Relaxed surfaces of SbS2 (C2/m)

Miller indices refer to the conventional cell with roughly a = 15.4 Å, b = 3.9 Å, c = 11.7 Å, beta = 125.3°. A slab's termination, or an adsorbate's site, needn't be the most stable one. Unless it was free, the lattice is the bulk crystal's, which may come from another functional.

A (31-2) slab (32 S and 16 Sb atoms), relaxed in r2SCAN+rVV10 with the first 22 atoms held:
48
Lattice="9.6399 0 0 0.2629 9.8652 0 0 0 25.1451" pbc="T T F"
S 0.889 6.938 10.417
S 5.543 3.05 10.636
S 2.328 3.918 10.839
Sb 4.633 6.671 10.772
Sb 3.212 1.618 10.993
Sb 9.32 3.267 11.131
S 0.564 0.968 11.286
Sb 8.162 8.08 11.353
S 6.989 1.836 11.489
S 2.266 7.812 11.708
S 5.565 8.616 11.964
S 4.851 5.423 13.181
S 8.15 6.227 13.437
S 3.165 2.338 13.657
Sb 2.254 5.96 13.792
S 9.589 3.206 13.859
Sb 0.833 0.907 14.014
Sb 6.942 2.556 14.152
S 7.825 0.256 14.306
Sb 5.784 7.368 14.373
S 4.61 1.124 14.509
S 9.528 7.101 14.728
S 9.57 6.838 7.086
S 3.171 7.457 7.549
S 7.837 3.821 7.688
S 4.655 4.587 7.725
Sb 7.211 7.194 7.897
Sb 5.764 2.478 8.124
Sb 2.249 3.962 8.253
S 2.911 1.629 8.352
Sb 1.074 8.524 8.379
S 9.248 2.575 8.556
S 4.537 8.422 8.782
S 7.859 9.248 9.031
S 7.288 6.065 10.187
S 3.128 7.974 14.958
S 2.557 4.791 16.115
S 5.879 5.617 16.363
S 0.906 1.599 16.589
S 7.243 2.546 16.793
Sb 9.343 5.516 16.766
Sb 7.904 0.212 16.893
Sb 4.389 1.696 17.021
Sb 3.205 6.845 17.248
S 5.761 9.452 17.42
S 2.316 0.354 17.457
S 7.245 6.582 17.596
S 0.847 7.201 18.059

A (311) slab (40 S and 20 Sb atoms), relaxed in r2SCAN+rVV10 with the first 24 atoms held:
60
Lattice="9.6399 0 0 2.7669 11.911 0 0 0 27.1624" pbc="T T F"
Sb 5.328 0.801 11.491
S 9.105 1.319 11.647
Sb 5.521 8.94 11.812
S 2.924 9.753 11.801
S 2.065 4.012 12.143
S 7.887 7.487 12.073
S 2.68 0.601 12.176
S 9.265 9.036 12.246
S 4.588 6.77 12.518
Sb 1.991 7.584 12.507
S 5.28 3.294 12.672
Sb 9.057 3.812 12.828
Sb 2.949 2.637 13.993
S 6.726 3.154 14.149
Sb 3.142 10.776 14.314
S 10.185 11.589 14.303
S 9.326 5.848 14.645
S 5.509 9.323 14.574
S 9.941 2.437 14.677
S 6.886 10.872 14.747
S 2.21 8.606 15.019
Sb 9.253 9.42 15.008
S 2.902 5.13 15.173
Sb 6.679 5.648 15.329
S 6.701 0.363 7.004
S 0.41 0.112 7.598
Sb 4.389 0.176 7.946
Sb 10.756 11.238 8.756
S 4.431 11.491 9.17
S 5.264 8.006 9.355
S 4.465 2.147 9.555
Sb 8.08 6.961 9.571
S 10.184 5.612 9.83
S 7.842 10.662 9.763
S 6.889 4.915 9.949
S 1.863 7.224 9.872
S 7.735 1.504 10.095
Sb 4.518 5.839 10.124
Sb 1.713 1.876 10.29
Sb 10.291 4.557 16.539
S 4.262 4.981 16.731
Sb 7.745 0.608 17.03
S 4.981 1.507 17.005
S 6.943 7.672 17.102
S 3.098 11.052 17.138
S 7.52 4.271 17.239
S 1.592 0.783 17.389
S 10.309 6.899 17.624
S 9.413 10.358 17.576
Sb 6.938 11.141 17.608
Sb 4.028 7.175 18.055
Sb 7.621 6.202 18.89
S 1.922 6.575 19.244
Sb 5.044 2.254 19.434
S 7.812 0.874 19.599
S 2.727 3.201 19.596
S 9.009 2.573 19.75
S 5.269 6.037 19.795
Sb 1.45 1.189 19.884
S 4.333 0.025 20.083

A (11-2) slab (32 S and 16 Sb atoms), relaxed in r2SCAN+rVV10:
48
Lattice="7.8965 0 0 0.321 11.3076 0 0 0 27.1535" pbc="T T F"
S 0.822 5.801 7.001
Sb 3.359 0.849 7.409
Sb 7.48 7.556 8.007
S 7.759 0.21 8.274
S 4.695 2.575 8.323
S 5.569 5.936 8.512
S 4.965 10.446 8.659
S 3.871 7.102 8.839
S 1.492 1.239 9.087
Sb 2.12 5.298 9.183
Sb 5.921 0.905 9.911
S 0.846 7.23 10.145
S 7.541 3.844 10.368
Sb 2.613 10.201 10.578
Sb 6.333 5.785 11.247
S 6.891 9.834 11.452
S 3.491 0.651 11.793
S 4.468 4.048 11.771
S 2.754 5.202 12.009
S 3.869 8.52 12.12
S 0.695 10.726 12.264
Sb 0.914 3.339 12.578
Sb 5.015 10.334 13.337
S 7.656 5.305 13.512
S 6.522 2.002 13.641
Sb 1.587 8.28 13.817
Sb 5.368 3.968 14.576
S 5.907 7.888 14.889
S 2.733 10.094 15.034
S 3.528 2.105 15.145
S 1.814 3.258 15.383
S 2.791 6.656 15.36
S 7.608 8.78 15.702
Sb 7.845 1.522 15.906
Sb 3.99 8.414 16.575
S 6.637 3.462 16.786
S 5.436 0.077 17.009
Sb 0.361 6.402 17.243
Sb 4.161 2.008 17.97
S 4.79 6.067 18.066
S 2.41 0.205 18.314
S 1.638 8.169 18.494
S 0.713 1.371 18.642
S 1.587 4.732 18.831
S 6.419 7.097 18.879
Sb 7.019 11.058 19.146
Sb 2.923 6.457 19.745
S 5.459 1.506 20.152
